Relaxed point defects in Zn2SiO4 (I-42d)

Each is one defect in a periodic cell, named by the atoms that it adds and removes. Nearby atoms may have rearranged, and its site needn't be the most stable one. Unless it was free, the lattice is the bulk crystal's, which may come from another functional.

One interstitial Co atom (CoO32Si8Zn16, charge +3, atomic moments summing to 3.9 μB), relaxed in r2SCAN:
57
Lattice="0 7.0128 -6.4413 7.0128 0 -6.4413 -7.0128 0 -6.4413" pbc="T T T"
O 0.191 4.824 -16.687
Co 1.564 5.292 -15.423
O 2.209 7.008 -15.397
Zn -1.227 5.236 -15.279
O -2.188 6.871 -15.331
O 0.252 5.668 -13.932
O -0.141 1.392 -13.817
O 3.526 5.647 -13.638
O -3.691 5.663 -13.43
Zn 1.998 4.896 -12.811
O -1.365 3.581 -12.157
Zn 2.432 1.727 -12.059
O 1.315 3.322 -12.121
Zn 4.728 5.246 -12.061
Zn -2.245 5.259 -12.056
O -1.256 6.899 -12.036
O 5.627 6.932 -11.979
O 1.476 6.953 -12.033
Zn -4.912 5.522 -11.627
Si -0.037 3.445 -11.205
O 3.352 4.814 -10.694
O 3.676 2.082 -10.614
O -3.454 2.111 -10.52
O -3.521 4.874 -10.491
Zn -1.798 1.035 -10.432
O -0.167 2.093 -10.317
O 0.093 4.835 -10.335
Zn 1.713 5.94 -10.304
Si 3.517 3.456 -9.759
Si -3.419 3.465 -9.631
O -2.079 6.955 -8.992
Zn 1.109 1.668 -8.948
O 2.15 3.325 -8.869
Zn -1.124 5.255 -8.851
Zn -5.892 1.797 -8.777
O 4.84 3.596 -8.802
O -4.846 3.534 -8.743
O -2.1 3.559 -8.707
Si -3.526 0.004 -7.958
Si 3.627 0.037 -8.048
Zn 1.633 4.541 -7.541
O 0.042 1.394 -7.324
Zn 5.244 2.451 -7.254
O 0.075 5.665 -7.343
O 3.587 1.391 -7.164
Zn -1.688 2.374 -7.204
O -3.381 1.385 -7.112
Si 0.092 0.003 -6.49
Si 6.965 0.045 -6.471
O -1.275 3.595 -5.696
O 1.463 3.575 -5.718
Zn 2.422 1.751 -5.633
O -5.716 0.148 -5.538
Si 0.074 3.487 -4.811
Zn -1.648 1.101 -4.064
O 0.071 2.093 -3.977
O 2.126 0.102 -2.418

One interstitial Co atom (CoO32Si8Zn16, charge +1, atomic moments summing to 2 μB), loosely relaxed in r2SCAN:
57
Lattice="0 7.0128 -6.4413 7.0128 0 -6.4413 -7.0128 0 -6.4413" pbc="T T T"
O 0.102 4.807 -16.935
O 2.166 6.885 -15.476
Zn -1.028 5.273 -15.366
O -2.179 6.879 -15.375
Si 3.49 6.944 -14.534
O -0.157 1.398 -13.827
O 0.084 5.613 -13.794
Zn 1.758 4.585 -13.675
O 3.412 5.637 -13.581
O -3.635 5.758 -13.475
Si -0.013 6.963 -12.887
O -1.405 3.614 -12.269
O 1.32 3.401 -12.181
Zn 4.665 5.209 -12.159
Zn 2.424 1.792 -12.057
Zn -2.364 5.276 -12.088
O -1.375 6.953 -11.993
O 5.55 6.965 -12.037
Si -0.07 3.528 -11.332
O 3.453 4.902 -10.674
O -3.574 4.796 -10.632
Zn -5.217 5.742 -10.638
Zn -1.836 1.02 -10.456
O -3.421 2.122 -10.508
O 3.591 2.174 -10.53
Zn 1.747 5.85 -10.454
O -0.288 2.219 -10.398
O 0.034 4.892 -10.427
Co 0.753 0.885 -9.693
Si 3.543 3.592 -9.714
Si -3.507 3.505 -9.636
O -2.141 6.939 -8.95
Zn -1.092 5.267 -8.882
Zn -5.924 1.76 -8.849
O -4.894 3.431 -8.776
O 4.894 3.644 -8.796
O 2.193 3.708 -8.785
O -2.165 3.639 -8.729
Si -3.535 0.027 -8.037
Zn 1.568 2.169 -7.901
O -0.086 1.281 -7.426
Zn -1.751 2.355 -7.325
Zn 5.184 2.423 -7.305
O 0.043 5.699 -7.324
O -3.454 1.411 -7.17
O 3.404 1.381 -7.249
Zn 1.742 4.818 -7.209
Si 6.936 0.067 -6.452
O 1.34 3.301 -5.917
O -1.362 3.524 -5.813
O 1.348 0.044 -5.543
O -5.76 0.176 -5.471
Zn 2.413 1.629 -5.436
Si -0.002 3.431 -4.927
Zn -1.759 1.121 -4.027
O -0.048 2.102 -3.986
O 2.122 0.076 -2.518

One interstitial Co atom (CoO32Si8Zn16, charge -1), loosely relaxed in r2SCAN:
57
Lattice="0 7.0128 -6.4413 7.0128 0 -6.4413 -7.0128 0 -6.4413" pbc="T T T"
Co -0.512 5.794 -17.516
O 0.415 4.591 -16.433
Zn -1.141 5.32 -15.281
O -2.182 7.006 -15.308
Si 3.532 7.005 -14.486
O -0.055 1.446 -13.869
Zn 1.731 4.632 -13.801
O 0.072 5.637 -13.749
O 3.427 5.644 -13.576
O -3.648 5.676 -13.571
O 1.353 3.481 -12.231
O -1.358 3.615 -12.201
Zn 2.456 1.903 -12.079
Zn 4.535 5.08 -12.069
Zn -2.391 5.27 -12.12
O -1.363 6.933 -11.983
Si 0.007 3.537 -11.307
O -3.349 2.155 -10.627
O -3.566 4.857 -10.596
Zn -5.185 5.974 -10.558
O 3.558 2.151 -10.486
O 3.296 4.829 -10.545
Zn -1.703 1.065 -10.428
O -0.06 2.179 -10.396
O 0.085 4.893 -10.401
Zn 1.723 5.954 -10.44
Si -3.439 3.495 -9.696
Si 3.457 3.518 -9.59
O 2.182 0.066 -8.963
O -2.142 6.926 -8.979
Zn 1.127 1.709 -8.905
Zn -5.908 1.828 -8.938
Zn -1.09 5.286 -8.891
O -2.064 3.598 -8.813
O -4.708 3.341 -8.693
O 2.103 3.396 -8.687
O 4.811 3.651 -8.692
Si -3.561 0.046 -8.004
O 0.17 5.76 -7.495
O -0.055 1.312 -7.402
Zn -1.715 2.326 -7.36
Zn 5.267 2.4 -7.252
O 3.604 1.358 -7.155
Zn 1.713 4.603 -7.196
O -3.41 1.389 -7.097
Si -6.924 0.078 -6.534
Si 0.007 0 -6.435
O -1.439 3.37 -5.764
O 1.316 3.37 -5.764
O 5.655 0.087 -5.69
O -5.536 0.219 -5.646
Zn 2.41 1.763 -5.647
O 1.361 0.11 -5.526
Si -0.049 3.54 -4.833
Zn -1.779 1.137 -4.058
O -0.124 2.127 -3.952
O 2.148 0.16 -2.533

One interstitial Co atom (CoO32Si8Zn16, atomic moments summing to 1 μB), loosely relaxed in r2SCAN:
57
Lattice="0 7.0128 -6.4413 7.0128 0 -6.4413 -7.0128 0 -6.4413" pbc="T T T"
Co -0.607 5.934 -17.42
O 0.258 4.573 -16.603
Zn -1.196 5.317 -15.177
Si 3.522 7.003 -14.512
O -0.064 1.441 -13.907
Zn 1.733 4.617 -13.757
O 0.094 5.649 -13.768
O 3.416 5.645 -13.599
O -3.621 5.672 -13.562
O 1.359 3.467 -12.211
O -1.351 3.612 -12.187
Zn 2.427 1.866 -12.06
Zn 4.51 5.114 -12.118
Zn -2.387 5.264 -12.091
O -1.353 6.919 -11.99
Si 0.014 3.543 -11.288
O -3.38 2.163 -10.601
O 3.349 4.837 -10.563
O -3.593 4.867 -10.595
Zn -5.193 5.975 -10.553
O 3.602 2.152 -10.531
Zn -1.712 1.159 -10.369
O -0.051 2.198 -10.36
O 0.098 4.904 -10.391
Zn 1.75 5.946 -10.448
Si -3.476 3.512 -9.684
Si 3.49 3.508 -9.623
O 2.167 0.076 -8.985
O -2.145 6.897 -8.984
O -2.186 0.008 -8.856
Zn 1.124 1.732 -8.864
Zn -5.876 1.797 -8.936
Zn -1.089 5.261 -8.89
O -2.11 3.599 -8.784
O -4.789 3.388 -8.733
O 2.138 3.401 -8.719
O 4.847 3.626 -8.722
Si -3.557 0.049 -7.985
O -0.064 1.343 -7.362
O 0.128 5.713 -7.437
Zn -1.732 2.352 -7.313
O 3.614 1.355 -7.182
Zn 5.265 2.408 -7.24
Zn 1.742 4.614 -7.243
O -3.427 1.407 -7.092
Si -6.946 0.089 -6.575
Si 0.02 0.002 -6.432
O 1.38 3.358 -5.795
O -1.341 3.498 -5.759
O -5.58 0.182 -5.651
O 5.661 0.164 -5.675
Zn 2.46 1.726 -5.66
O 1.39 0.088 -5.544
Si 0.038 3.381 -4.874
Zn -1.778 1.079 -4.043
O -0.067 2.013 -4.001
O 2.137 0.119 -2.5

One interstitial Co atom (CoO32Si8Zn16, charge +2, atomic moments summing to 2.9 μB), loosely relaxed in r2SCAN:
57
Lattice="0 7.0128 -6.4413 7.0128 0 -6.4413 -7.0128 0 -6.4413" pbc="T T T"
O 0.056 4.848 -16.776
Co 1.425 5.387 -15.524
Zn -1.25 5.238 -15.278
O -2.18 6.897 -15.326
O 0.211 5.65 -13.877
O -0.081 1.391 -13.816
O 3.516 5.666 -13.578
O -3.682 5.664 -13.449
Zn 1.978 4.631 -13.2
O -1.317 3.568 -12.157
O 1.372 3.314 -12.058
Zn -2.228 5.238 -12.107
Zn 2.458 1.695 -12.014
Zn 4.708 5.262 -12.042
O -1.269 6.901 -12.016
O 5.638 6.959 -11.984
Zn -4.921 5.515 -11.548
Si -0.006 3.454 -11.184
O 3.701 2.096 -10.59
O 3.43 4.831 -10.61
O -3.463 2.125 -10.494
O -3.467 4.858 -10.54
Zn -1.796 1.061 -10.432
Zn 1.766 5.911 -10.415
O -0.153 2.102 -10.294
O 0.11 4.843 -10.322
Si 3.541 3.456 -9.714
Si -3.442 3.494 -9.615
O 2.242 0.071 -8.952
Zn 1.129 1.672 -8.916
O -2.07 6.958 -8.931
Zn -5.861 1.792 -8.825
O 2.161 3.336 -8.846
Zn -1.121 5.259 -8.846
O -4.848 3.559 -8.715
O -2.112 3.575 -8.7
O 4.854 3.575 -8.742
Si -3.541 0.001 -7.982
Si 3.598 0.041 -8.02
Zn 1.653 4.558 -7.517
O 0.009 1.38 -7.326
O 0.079 5.662 -7.334
Zn -1.705 2.35 -7.233
Zn 5.279 2.404 -7.229
O -3.418 1.382 -7.126
O 3.611 1.397 -7.121
Si 0.093 0 -6.467
Si 6.981 0.041 -6.47
O -1.315 3.579 -5.751
O 1.438 3.579 -5.711
O 1.457 0.022 -5.565
Zn 2.418 1.768 -5.618
O -5.7 0.129 -5.534
Si 0.019 3.492 -4.842
Zn -1.65 1.067 -4.027
O 0.033 2.116 -3.977
O 2.127 0.074 -2.462

One interstitial Co atom (CoO32Si8Zn16, charge +4, atomic moments summing to 4.8 μB), loosely relaxed in r2SCAN:
57
Lattice="0 7.0128 -6.4413 7.0128 0 -6.4413 -7.0128 0 -6.4413" pbc="T T T"
O 0.224 4.834 -16.678
O 2.181 6.986 -15.416
Zn -1.219 5.249 -15.305
Co 1.553 5.243 -15.298
O -2.193 6.874 -15.339
O 0.226 5.653 -13.918
O -0.172 1.403 -13.847
O 3.526 5.634 -13.659
O -3.698 5.664 -13.426
Si 0.098 6.997 -12.918
Zn 2.079 4.934 -12.641
O -1.363 3.568 -12.181
Zn 2.447 1.737 -12.087
O 1.311 3.303 -12.14
Zn -2.264 5.247 -12.077
Zn 4.76 5.25 -12.09
O -1.246 6.881 -12.014
O 1.485 6.924 -12.015
O 5.646 6.933 -11.988
Zn -4.945 5.558 -11.518
Si -0.045 3.425 -11.226
O 3.313 4.824 -10.744
O 3.667 2.097 -10.633
O -3.437 2.106 -10.544
O -3.493 4.864 -10.505
Zn -1.803 1.026 -10.442
O -0.166 2.081 -10.323
O 0.09 4.816 -10.343
Zn 1.668 5.983 -10.232
Si 3.493 3.482 -9.781
Si -3.41 3.458 -9.648
O -2.096 6.952 -9.012
Zn 1.101 1.656 -8.936
O 2.127 3.344 -8.885
Zn -1.138 5.252 -8.865
Zn -5.906 1.824 -8.784
O 4.818 3.617 -8.832
O -4.823 3.508 -8.742
O -2.086 3.545 -8.721
Si 3.595 0.026 -8.074
Si -3.516 -0.001 -7.945
Zn 1.66 4.528 -7.484
O 0.08 5.672 -7.383
O 0.058 1.387 -7.295
Zn 5.217 2.464 -7.285
O 3.574 1.385 -7.188
Zn -1.651 2.392 -7.211
O -3.326 1.367 -7.07
Si 6.963 0.053 -6.514
O -1.264 3.604 -5.689
O 1.47 3.571 -5.71
O -5.715 0.175 -5.583
Zn 2.421 1.746 -5.643
Si 0.086 3.494 -4.798
Zn -1.656 1.098 -4.075
O 0.058 2.091 -3.978
O 2.133 0.146 -2.391

One interstitial K atom (KO32Si8Zn16, charge -1), relaxed in r2SCAN:
57
Lattice="0 7.0128 -6.4413 7.0128 0 -6.4413 -7.0128 0 -6.4413" pbc="T T T"
O 0.151 4.647 -16.419
O -2.085 6.963 -15.345
Zn -1.167 5.272 -15.171
Zn 1.742 4.659 -13.776
O 0.108 5.712 -13.758
O 3.285 5.818 -13.823
O -0.097 1.132 -13.591
O -3.605 5.711 -13.535
Zn 3.282 3.151 -12.519
O 1.203 3.385 -12.347
O -1.45 3.559 -12.155
Zn 4.351 5.124 -12.136
Zn -2.417 5.251 -12.092
O -6.02 6.076 -12.067
O 5.433 6.745 -12.015
O -1.357 6.92 -11.934
K 2.039 1.084 -11.641
Si -0.046 3.487 -11.331
O -3.362 2.045 -10.609
Zn -1.723 0.993 -10.505
O 3.717 2.416 -10.491
O -3.536 4.813 -10.509
O -0.084 2.104 -10.42
O 0.074 4.843 -10.442
O 3.431 5.041 -10.263
Zn -5.285 5.658 -10.276
Zn 1.697 5.932 -10.327
Si -3.463 3.381 -9.684
Si 3.513 3.636 -9.44
O 2.091 0.258 -9.184
Zn -1.345 5.292 -9.146
O -2.064 3.487 -8.862
Zn 1.016 1.886 -8.792
O -4.808 3.307 -8.761
Zn -5.945 1.705 -8.641
O 2.103 3.481 -8.611
O 4.842 3.645 -8.495
Si 3.431 0.146 -8.232
Si -3.452 0.052 -8.005
O -0.168 5.495 -7.669
O -0.041 1.393 -7.259
O 3.542 1.443 -7.25
Zn 5.311 2.288 -7.18
Zn -1.611 2.576 -7.202
O -3.297 1.388 -7.096
Zn 1.645 4.671 -7.06
Si -0.247 6.622 -6.515
Si 0.017 0.016 -6.371
Zn 2.446 1.678 -5.651
O -1.1 3.625 -5.622
O 1.506 3.369 -5.527
O 1.359 0.078 -5.445
Si 0.139 3.43 -4.625
Zn -1.759 1.246 -4.113
O -0.029 2.039 -3.775
O -2.216 0.031 -2.671
O 2.174 0.138 -2.425

One interstitial K atom (KO32Si8Zn16, atomic moments summing to 0.7 μB), relaxed in r2SCAN:
57
Lattice="0 7.0128 -6.4413 7.0128 0 -6.4413 -7.0128 0 -6.4413" pbc="T T T"
O 0.047 4.658 -16.486
O -2.099 7 -15.359
Zn -1.195 5.3 -15.163
Zn 1.688 4.642 -13.811
O 0.083 5.689 -13.743
O 3.312 5.721 -13.697
O -0.067 1.182 -13.621
O -3.599 5.762 -13.528
Si 0.014 7.009 -12.792
Zn 3.341 3.112 -12.409
O 1.343 3.418 -12.287
O -1.361 3.549 -12.162
Zn -2.399 5.207 -12.114
Zn 4.416 5.232 -12.068
O -6.028 6.084 -12.079
O 5.465 6.838 -12.033
O -1.364 6.898 -11.922
K 2.094 1.023 -11.601
Si 0.035 3.489 -11.319
O -3.378 2.073 -10.632
O -3.566 4.807 -10.551
Zn -1.706 1.062 -10.502
O 3.749 2.42 -10.504
O -0.022 2.11 -10.406
O 0.12 4.848 -10.437
O 3.428 5.007 -10.334
Zn -5.335 5.611 -10.296
Zn 1.712 5.968 -10.308
Si -3.483 3.4 -9.701
Si 3.521 3.634 -9.438
Zn -1.298 5.266 -9.165
O 2.089 0.143 -9.105
O -2.234 6.975 -9.052
O -2.097 3.507 -8.854
Zn 1.084 1.837 -8.777
O -4.83 3.337 -8.771
Zn -5.979 1.734 -8.716
O 2.117 3.476 -8.616
O 4.826 3.656 -8.473
Si 3.429 0.052 -8.148
Si -3.449 0.105 -7.995
O -0.159 5.527 -7.677
O -0.015 1.362 -7.26
Zn -1.553 2.514 -7.3
O 3.523 1.387 -7.219
Zn 5.279 2.273 -7.158
O -3.272 1.456 -7.09
Zn 1.65 4.704 -7.084
Si -0.22 6.676 -6.542
O -1.253 3.641 -5.69
Zn 2.393 1.715 -5.648
O 1.382 3.372 -5.597
O 1.364 0.071 -5.442
Si 0.022 3.444 -4.692
Zn -1.785 1.156 -4.056
O -0.098 2.053 -3.836
O 2.183 0.184 -2.424

One interstitial K atom (KO64Si16Zn32, charge +1), relaxed in r2SCAN:
113
Lattice="7.0128 -7.0128 6.4413 7.0128 7.0128 6.4413 -7.0128 -7.0128 6.4413" pbc="T T T"
O -0.137 -2.44 2.766
K 0.149 -0.163 3.17
O 2.409 0.29 3.781
O 2.211 -3.622 4.085
O -2.289 -3.602 4.252
Zn -1.35 -1.977 4.263
Si 3.651 0.048 4.816
O -0.031 -5.667 5.547
Zn 1.763 -2.403 5.537
O 0.09 -1.351 5.51
Zn 5.346 2.453 5.61
Zn -1.724 -4.719 5.732
Zn 5.291 -4.557 5.652
O 3.418 -1.323 5.672
O 3.708 1.383 5.745
O -3.411 -5.696 5.815
O 3.661 -5.632 5.796
Si 0.037 0.003 6.435
Si 0.058 -7.018 6.458
O 1.383 -3.542 7.087
O -1.319 -3.368 7.1
Zn 2.37 -5.219 7.213
Zn -4.577 -5.092 7.223
O 5.638 -3.398 7.198
Zn 4.572 -1.75 7.209
Zn 2.487 1.726 7.221
O 5.659 3.535 7.168
O 5.656 -0.127 7.326
O 1.401 0.097 7.318
O -1.316 -7.101 7.353
O 5.72 -7.073 7.424
O 1.412 -6.924 7.366
O -5.611 -6.813 7.357
Si 0.038 -3.446 8.014
Si 7.008 -3.431 8.098
Si 6.964 3.381 8.158
Zn -4.466 -7.755 8.531
O -3.384 -9.231 8.678
O -3.327 -4.769 8.713
O 3.429 -9.245 8.802
Zn -1.68 -5.859 8.844
Zn 5.11 -5.742 8.759
O 3.486 -4.789 8.78
O 3.41 -2.099 8.758
O 3.568 2.046 8.798
O 0.131 -9.2 8.873
Zn 1.798 -8.144 8.856
O -0.038 -4.814 8.916
O 0.121 -2.09 8.925
Zn 8.809 -1.051 8.886
Zn 1.775 -1.048 8.859
Zn 5.228 0.984 8.889
O 6.926 1.938 8.944
O 7.133 -2.075 8.998
O 6.904 -4.751 9.061
Si -3.389 -3.416 9.638
Si 3.461 -3.431 9.7
Si 3.441 3.404 9.696
O -2.02 -7.103 10.333
O 4.798 -7.11 10.298
Zn -1.026 -8.798 10.398
O 2.105 -6.924 10.354
Zn 1.113 -5.231 10.449
O 4.843 -0.152 10.448
O 2.13 0.059 10.437
O 9.23 0.083 10.432
O -2.036 -3.361 10.544
Zn 5.946 -1.764 10.501
Zn -1.006 -1.699 10.477
Zn 8.151 1.734 10.457
O 2.063 -10.644 10.574
O -2.092 -10.443 10.562
Zn 8.266 -4.998 10.609
O 2.114 -3.539 10.62
O 4.829 -3.382 10.597
O 9.303 -3.445 10.589
Si 3.472 -7.006 11.243
Si 3.484 -0.038 11.349
Si 10.597 0.018 11.333
O 6.981 -5.682 11.901
O -0.086 -12.641 11.999
O 0.094 -8.385 11.951
O -0.052 -5.659 11.97
Zn 5.269 -4.678 12.011
O 7.149 -1.382 12.016
O 0.127 -1.346 12.038
Zn 1.753 -9.395 12.059
O 3.441 -8.388 12.132
O 3.584 -5.658 12.163
Zn 1.737 -2.463 12.205
Zn 8.878 -2.311 12.158
O 3.378 -1.359 12.323
O 10.541 -1.32 12.276
Si 0.027 -13.993 12.892
Si 0.012 -7.029 12.87
O 8.444 -3.647 13.531
O 5.748 -3.512 13.502
O 1.339 -10.538 13.61
Zn 4.829 -1.838 13.557
Zn 4.632 -8.729 13.662
O 5.676 -7.072 13.749
Zn 2.398 -5.28 13.692
O 1.346 -3.622 13.716
O 1.39 -6.961 13.76
Zn 11.711 -1.785 13.8
Si 7.087 -3.57 14.44
O 3.478 -9.08 15.174
O 3.645 -4.899 15.169
Zn 5.283 -5.933 15.294
O 6.963 -4.914 15.361
Si 3.573 -3.55 16.081
O 4.931 -7.077 16.845
Zn 8.087 -5.304 16.9

One interstitial Cu atom (CuO32Si8Zn16, charge +3), loosely relaxed in r2SCAN:
57
Lattice="0 7.0128 -6.4413 7.0128 0 -6.4413 -7.0128 0 -6.4413" pbc="T T T"
O 0.255 4.863 -16.74
Zn -1.088 5.263 -15.309
Cu 1.821 5.275 -15.335
O -2.19 6.841 -15.324
Si -3.526 7.011 -14.391
O 0.268 5.662 -13.881
O -0.199 1.407 -13.839
O 3.463 5.684 -13.675
O -3.721 5.689 -13.394
Zn 1.952 4.894 -12.791
Zn 2.433 1.744 -12.064
O 1.272 3.309 -12.109
O -1.411 3.605 -12.149
Zn -2.31 5.279 -12.059
Zn 4.704 5.252 -12.093
O -1.275 6.902 -12.027
O 5.598 6.932 -11.999
O 1.459 6.989 -12.001
Zn -5.054 5.562 -11.472
Si -0.079 3.461 -11.201
O 3.309 4.827 -10.757
O 3.666 2.114 -10.608
O -3.449 2.093 -10.522
Zn -1.81 0.995 -10.425
O -3.57 4.852 -10.45
O -0.226 2.122 -10.289
O 0.063 4.852 -10.339
Zn 1.684 5.954 -10.29
Si 3.504 3.503 -9.771
Si -3.435 3.424 -9.609
O 2.167 0.072 -8.976
O -2.113 6.96 -9.009
Zn 1.081 1.712 -8.943
O 2.135 3.374 -8.878
Zn -5.924 1.784 -8.781
O 4.829 3.682 -8.825
Zn -1.142 5.267 -8.849
O -4.844 3.462 -8.699
O -2.115 3.567 -8.688
Si 3.585 0.093 -8.079
Zn 1.654 4.561 -7.485
O 0.062 5.682 -7.355
O 0.021 1.397 -7.317
Zn 5.223 2.515 -7.288
O 3.578 1.432 -7.176
Zn -1.683 2.377 -7.192
O -3.378 1.396 -7.12
Si 0.083 0.006 -6.475
Si 6.938 0.064 -6.493
O 1.454 3.548 -5.73
O -1.283 3.618 -5.695
O -5.745 0.194 -5.567
Zn 2.408 1.758 -5.635
Si 0.074 3.503 -4.807
Zn -1.665 1.116 -4.071
O 0.035 2.113 -3.967
O 2.126 0.107 -2.411

One interstitial Cu atom (CuO32Si8Zn16, charge -1), relaxed in r2SCAN:
57
Lattice="0 7.0128 -6.4413 7.0128 0 -6.4413 -7.0128 0 -6.4413" pbc="T T T"
O 0.083 4.919 -16.782
Zn 1.699 6.019 -16.831
O -2.192 6.902 -15.391
Zn -1.1 5.288 -15.277
Si -3.551 6.97 -14.485
O -0.136 1.412 -13.75
Zn 1.746 4.59 -13.719
O 0.061 5.573 -13.734
O -3.64 5.609 -13.587
O 3.291 5.759 -13.618
Si -0.039 0.042 -12.852
Si -0.042 6.905 -12.8
O -1.432 3.609 -12.255
O 1.33 3.393 -12.245
Zn 4.598 5.284 -12.242
Zn 2.341 1.747 -12.078
Zn -2.534 5.208 -12.033
O 5.599 6.939 -11.973
O -1.429 6.835 -11.919
Si -0.056 3.461 -11.389
O 3.661 2.222 -10.751
O 3.479 4.907 -10.667
Zn -1.831 1.093 -10.46
O -0.16 2.104 -10.498
O -3.454 2.183 -10.538
O 0.094 4.815 -10.47
O -3.69 4.898 -10.489
Zn 1.782 5.827 -10.44
Si 3.612 3.536 -9.787
Si -3.623 3.515 -9.601
Cu -1.203 5.867 -9.621
O 2.013 0.28 -8.938
O 4.966 3.58 -8.867
Zn -5.987 1.684 -8.846
O -5.03 3.387 -8.78
O 2.328 3.42 -8.835
Zn 0.904 1.994 -8.747
O -2.409 3.604 -8.546
Zn -0.45 4.014 -8.281
Si 3.365 0.136 -8.033
Zn 5.173 2.398 -7.309
Zn 1.737 4.517 -7.287
O 0.107 5.747 -7.334
O -0.182 1.221 -7.247
O -3.477 1.293 -7.116
Zn -1.815 2.286 -7.141
O 3.502 1.427 -7.041
O 1.398 3.459 -5.652
O -1.343 3.64 -5.723
O -5.7 0.129 -5.489
Zn 2.301 1.733 -5.545
O 1.304 0.04 -5.444
Si 0.011 3.56 -4.803
Zn -1.755 1.196 -4.094
O -0.086 2.162 -3.948
O 2.128 0.069 -2.538
O -2.292 0.179 -2.485

One interstitial Cu atom (CuO32Si8Zn16, atomic moments summing to 0.7 μB), loosely relaxed in r2SCAN:
57
Lattice="0 7.0128 -6.4413 7.0128 0 -6.4413 -7.0128 0 -6.4413" pbc="T T T"
O 0.066 4.898 -16.78
O -2.184 6.924 -15.387
Zn -1.141 5.266 -15.286
Si -3.546 6.993 -14.489
O 0.048 5.622 -13.768
O -0.13 1.366 -13.749
Zn 1.725 4.614 -13.728
O -3.599 5.63 -13.586
O 3.347 5.702 -13.626
Si -0.037 6.972 -12.862
Si -0.033 0.003 -12.844
O 1.317 3.409 -12.239
O -1.412 3.61 -12.239
Zn 4.562 5.263 -12.158
Zn 2.312 1.746 -12.084
Zn -2.48 5.239 -12.05
O -1.418 6.921 -11.961
O 5.601 6.908 -11.974
Si -0.049 3.461 -11.365
O 3.552 2.227 -10.672
O -3.453 2.155 -10.566
O 3.417 4.908 -10.603
Zn -1.818 1.083 -10.47
O -3.64 4.873 -10.508
Zn 1.759 5.904 -10.457
O -0.158 2.135 -10.423
O 0.107 4.793 -10.392
Zn -5.297 5.946 -10.408
Cu -1.197 5.956 -9.765
Si 3.505 3.543 -9.711
Si -3.578 3.487 -9.625
O 2.053 0.179 -8.939
Zn -5.978 1.716 -8.832
Zn 0.998 1.844 -8.82
O -4.964 3.39 -8.766
O 2.18 3.436 -8.775
O 4.864 3.585 -8.802
O -2.298 3.493 -8.63
Zn -0.496 4.167 -8.359
Si 3.412 0.083 -8.035
O -0.147 1.309 -7.312
Zn 5.193 2.371 -7.288
O 0.159 5.677 -7.296
Zn 1.81 4.563 -7.187
O -3.494 1.309 -7.107
O 3.508 1.399 -7.072
Zn -1.839 2.279 -7.12
O 1.365 3.433 -5.675
O -1.362 3.622 -5.736
Zn 2.326 1.738 -5.573
O -5.707 0.113 -5.465
O 1.302 0.066 -5.492
Si -0.009 3.546 -4.805
Zn -1.81 1.279 -4.103
O -0.11 2.173 -3.92
O 2.118 0.083 -2.519
O -2.259 0.18 -2.506

One interstitial Cu atom (CuO32Si8Zn16, charge +2, atomic moments summing to 0.9 μB), relaxed in r2SCAN:
57
Lattice="0 7.0128 -6.4413 7.0128 0 -6.4413 -7.0128 0 -6.4413" pbc="T T T"
O 0.082 4.792 -16.912
O 2.165 6.938 -15.477
O -2.139 6.833 -15.424
Zn -1.082 5.177 -15.338
Si -3.503 7.009 -14.549
Si 3.506 6.962 -14.519
O -0.099 1.399 -13.768
O 0.07 5.587 -13.816
Zn 1.757 4.606 -13.71
O 3.417 5.639 -13.592
O -3.629 5.729 -13.542
Si -0.027 6.939 -12.913
Si -0.053 0.06 -12.847
O -1.401 3.612 -12.27
Zn 2.489 1.858 -12.243
O 1.334 3.415 -12.204
Zn 4.639 5.208 -12.125
Zn -2.386 5.273 -12.112
O -1.386 6.943 -12.019
O 5.576 6.943 -12.001
O 1.272 0.203 -11.803
Si -0.055 3.559 -11.358
O 3.413 4.836 -10.654
O 3.499 2.091 -10.557
O -3.543 4.809 -10.614
O -3.359 2.129 -10.497
Zn -5.227 5.646 -10.538
Zn 1.745 5.848 -10.48
Zn -1.778 1.03 -10.439
O -0.214 2.212 -10.42
O 0.04 4.898 -10.428
Cu 1.148 1.127 -9.988
Si 3.491 3.51 -9.72
Si -3.459 3.509 -9.626
Zn -1.062 5.301 -8.863
O -2.118 6.972 -8.921
Zn -5.922 1.756 -8.847
O -4.861 3.426 -8.783
O 4.846 3.548 -8.811
O 2.124 3.551 -8.794
O -2.11 3.652 -8.733
Zn 1.555 2.131 -7.7
O -0.085 1.258 -7.454
O -3.396 1.388 -7.253
Zn -1.707 2.368 -7.34
Zn 5.201 2.384 -7.285
O 0.102 5.714 -7.295
O 3.407 1.373 -7.203
Zn 1.761 4.772 -7.239
O 1.342 3.283 -5.885
O -1.38 3.513 -5.793
O 1.341 0.028 -5.574
Zn 2.42 1.578 -5.333
Si -0.017 3.416 -4.909
Zn -1.774 1.097 -4.05
O -0.061 2.082 -3.973
O 2.147 0.085 -2.574
